Relaxed point defects in AlWFO4 (C2/c)

Each is one defect in a periodic cell, named by the atoms that it adds and removes. Nearby atoms may have rearranged, and its site needn't be the most stable one. Unless it was free, the lattice is the bulk crystal's, which may come from another functional.

One interstitial H atom (Al10F10HO40W10, charge -1), loosely relaxed in r2SCAN:
71
Lattice="-6.3714 -4.2872 6.4346 -7.6562 -4.2872 -6.5743 2.8645 -8.5744 -6.4695" pbc="T T T"
W -5.499 -11.467 -11.378
O -4.375 -12.413 -10.355
O -2.371 -11.17 -9.173
O -4.468 -9.083 -9.175
W -6.885 -14.272 -8.206
W -3.312 -10.028 -8.194
F -6.888 -8.925 -8.185
O -5.809 -13.156 -7.326
O -2.279 -8.94 -7.23
O -4.202 -11.066 -7.068
O -7.64 -6.633 -7.056
Al -7.872 -8.491 -6.687
O -8.482 -10.236 -6.555
Al -0.604 -8.574 -6.493
O -4.216 -6.2 -6.109
O -9.316 -12.71 -5.924
O -0.496 -10.39 -5.92
O -6.133 -8.395 -5.77
O 1.071 -8.245 -5.74
H -6.761 -11.138 -5.562
W -8.329 -11.457 -5.079
F -8.526 -8.051 -5.034
F -4.902 -12.486 -4.947
F -1.385 -8.126 -4.908
W -5.018 -7.268 -4.932
F -4.868 -3.964 -4.918
O -7.352 -12.465 -3.877
O -9.137 -10.328 -3.934
O -2.349 -10.349 -3.851
O -10.816 -8.128 -3.881
O -3.793 -8.119 -3.941
O -5.914 -6.144 -3.899
O 1.222 -6.07 -3.789
Al -12.53 -12.848 -3.364
Al -9.039 -8.59 -3.36
Al -5.649 -12.875 -3.327
Al -2.074 -8.531 -3.275
Al -5.529 -4.394 -3.272
O -12.271 -11.051 -2.817
O -5.32 -11.072 -2.757
O -8.814 -6.785 -2.769
O -0.38 -9.081 -2.66
O -7.291 -8.93 -2.7
O -1.735 -6.773 -2.677
O -3.884 -4.999 -2.626
W -6.214 -9.959 -1.709
F -9.687 -9.029 -1.694
F -2.76 -8.992 -1.665
F -6.208 -13.303 -1.642
W -2.59 -5.661 -1.571
F -6.238 -4.775 -1.646
O -1.815 -4.084 -1.097
O -12.163 -8.771 -0.938
O -5.12 -8.928 -0.737
O -7.101 -11.042 -0.614
O -10.529 -6.779 -0.568
O -3.466 -6.731 -0.43
Al -10.494 -8.627 -0.111
Al -6.997 -4.313 -0.066
Al -3.396 -8.568 -0.013
O -6.954 -6.145 0.426
O -3.344 -10.424 0.503
O -8.815 -8.375 0.685
O -5.314 -3.98 0.692
F -4.143 -8.17 1.599
W -7.769 -7.222 1.574
W -4.254 -2.891 1.638
O -6.56 -8.1 2.544
O -8.707 -6.13 2.6
O -6.744 -4.759 3.735
W -5.553 -5.626 4.746

One interstitial H atom (Al10F10HO40W10, atomic moments summing to 0.9 μB), loosely relaxed in r2SCAN:
71
Lattice="-6.3714 -4.2872 6.4346 -7.6562 -4.2872 -6.5743 2.8645 -8.5744 -6.4695" pbc="T T T"
W -5.419 -11.592 -11.476
O -4.52 -12.696 -10.382
O -6.103 -10.289 -10.405
O -2.734 -11.016 -9.256
O -8.067 -13.087 -9.004
O -4.533 -8.761 -8.944
F -7.032 -8.982 -8.231
W -7.063 -14.234 -8.095
W -3.534 -9.954 -8.079
O -5.905 -13.364 -7.052
O -4.517 -11.065 -7.107
O -2.362 -9.113 -7.013
Al -7.673 -8.538 -6.571
Al -4.18 -12.825 -6.505
Al -0.624 -8.587 -6.501
H -9.902 -14.85 -6.45
O -10.777 -14.538 -6.091
O -9.46 -12.266 -6.102
O 1.149 -8.149 -6.057
O -7.342 -10.295 -5.968
O -5.96 -8.016 -6.008
O -0.318 -10.36 -5.917
O -3.87 -5.998 -5.947
W -8.329 -11.405 -5.008
W -4.805 -7.135 -4.963
F -4.828 -12.39 -4.868
F -8.313 -8.111 -4.893
F -4.908 -3.827 -4.876
F -1.206 -8.132 -4.831
O -7.295 -12.545 -4.107
O -3.72 -8.259 -4.105
O -9.185 -10.369 -3.853
O -2.114 -10.351 -3.753
O -5.631 -6.116 -3.774
Al -12.571 -12.844 -3.384
Al -5.625 -12.839 -3.3
Al -9.125 -8.554 -3.317
Al -2.069 -8.519 -3.275
Al -5.646 -4.281 -3.257
O -5.558 -11.016 -2.755
O -9.099 -6.739 -2.753
O -2.031 -6.695 -2.765
O -7.468 -8.86 -2.499
O -3.918 -4.506 -2.535
F -6.442 -13.289 -1.747
F -9.958 -8.954 -1.738
F -2.907 -8.925 -1.701
W -6.395 -9.966 -1.599
W -2.878 -5.634 -1.624
F -6.357 -4.72 -1.644
O -3.88 -6.723 -0.652
O -7.336 -11.088 -0.608
O -5.251 -9.055 -0.559
O -12.304 -9.029 -0.648
O -10.989 -6.718 -0.631
O -0.356 -2.493 -0.571
O -1.737 -4.769 -0.55
Al -10.586 -8.529 -0.084
Al -3.559 -8.463 -0.038
O -8.879 -7.982 0.454
O -5.337 -3.731 0.529
O -6.723 -6.025 0.552
W -7.694 -7.143 1.516
F -4.127 -8.019 1.617
W -4.17 -2.852 1.559
O -6.627 -8.262 2.406
O -3.136 -3.988 2.461
O -8.54 -6.091 2.661
O -4.912 -6.718 3.744
O -6.813 -4.557 3.944
W -5.772 -5.666 4.874

One interstitial H atom (Al20F20HO80W20, charge +1), loosely relaxed in r2SCAN:
141
Lattice="11.1632 0 6.6092 3.5069 12.8616 0.0349 -2.2221 -4.2872 12.9739" pbc="T T T"
O 1.77 4.786 0.535
W 2.869 5.72 1.617
F 2.785 0.445 1.681
F 2.84 9.029 1.668
O 0.343 0.267 2.486
O 3.931 4.649 2.569
O 1.965 6.774 2.709
O 5.455 11.048 2.775
Al 2.091 -0.027 3.297
Al 5.63 4.309 3.33
Al 2.098 8.589 3.279
O 2.13 1.796 3.769
O 5.747 6.109 3.857
O 9.22 10.391 3.878
O 3.766 -0.33 4.001
O 3.792 8.239 3.982
O 7.327 3.979 4.119
F 1.279 -0.435 4.849
W 1.31 2.881 4.914
F 4.841 3.869 4.902
W 4.85 7.177 4.95
F 8.358 8.148 4.94
W 8.371 2.851 5.019
W 8.338 11.452 4.985
O 0.38 1.788 5.943
O 2.457 3.813 5.913
O 5.938 -0.471 5.992
O 7.392 1.759 5.999
O 3.897 6.079 5.959
O 10.854 6.082 5.988
O 5.959 8.124 5.983
O 7.4 10.354 6.003
O 9.577 3.637 6.113
Al 0.653 -0.004 6.508
Al 4.158 4.297 6.537
Al 7.642 -0.024 6.569
Al 11.215 4.369 6.571
Al 7.671 8.576 6.584
O 0.918 -1.791 7.067
O 2.385 0.449 7.065
O 9.428 0.47 7.123
O 11.77 2.434 7.098
O 4.426 2.515 7.106
O 5.869 4.751 7.148
O 2.347 9.043 7.13
O 7.924 6.792 7.151
O 9.392 9.026 7.183
O 11.456 11.084 7.193
W 3.477 1.412 8.11
W 10.577 1.378 8.112
W 3.489 9.979 8.132
F 0.029 0.439 8.158
F 7.033 0.436 8.216
F 3.466 4.729 8.165
F 10.602 4.679 8.237
W 6.994 5.686 8.17
F 7.003 9.01 8.238
W 10.497 9.987 8.208
O 8.103 4.588 9.043
O 4.559 0.371 9.076
O 1.022 4.631 9.054
O 4.553 8.885 9.055
O -0.856 -1.801 9.229
O 2.564 2.471 9.196
O 9.734 2.473 9.183
O 11.562 8.944 9.188
O 6.136 6.738 9.308
O 9.588 11.06 9.28
Al -0.764 0.021 9.722
Al 6.233 0 9.812
Al 2.712 4.275 9.762
Al 9.755 4.324 9.83
Al 6.215 8.561 9.822
O 2.86 6.091 10.33
O 9.846 6.129 10.332
O 2.757 -2.487 10.399
O 6.388 1.802 10.371
O 7.913 -0.364 10.538
O 0.93 -0.29 10.517
O 4.402 3.905 10.467
O 13.403 10.394 10.45
O 11.405 3.969 10.597
O 7.886 8.269 10.582
F 5.446 -0.443 11.405
W 5.472 2.867 11.448
F 1.957 3.847 11.369
F 8.958 3.845 11.392
W 1.949 7.153 11.409
F 5.391 8.162 11.412
W 1.902 -1.403 11.494
W 8.988 -1.41 11.508
W 8.981 7.18 11.474
F 12.512 8.136 11.486
O 0.982 6.061 12.406
O 0.798 -2.44 12.493
O 3.055 -0.499 12.513
O 10.087 -0.448 12.546
O 4.527 1.768 12.468
O 6.576 3.842 12.462
O 8.053 6.069 12.488
O 3.017 8.123 12.487
O 10.105 8.116 12.493
O 11.547 10.351 12.547
Al 1.29 4.298 13.005
H -0.69 -2.11 13.109
Al 4.81 -0.002 13.052
Al 8.3 4.282 13.056
Al 4.75 8.574 13.052
Al 11.812 8.568 13.113
O 5.089 -1.785 13.631
O 6.528 0.451 13.632
O 1.608 2.536 13.604
O 8.563 2.503 13.624
O 3.003 4.793 13.583
O 5.073 6.824 13.646
O 6.426 9.164 13.598
O 10.017 4.725 13.655
O 12.065 6.783 13.686
W 4.105 -2.862 14.624
W 4.122 5.705 14.636
F 4.179 0.432 14.709
W 7.638 1.406 14.657
F 7.623 4.72 14.696
W 11.117 5.681 14.693
F 11.117 8.994 14.745
O 8.719 0.347 15.61
O 5.177 4.624 15.584
O 8.647 8.876 15.581
O 3.291 -1.788 15.771
O 6.759 2.473 15.764
O 10.218 6.743 15.79
Al 6.875 4.289 16.302
Al 10.342 8.544 16.321
O 6.957 -2.501 16.839
O 10.52 1.826 16.888
O 8.585 3.971 17.011
O 12.045 8.214 17.059
F 9.643 -0.424 17.933
F 9.598 8.132 17.938
W 9.625 2.895 17.976
O 10.736 3.803 19.037
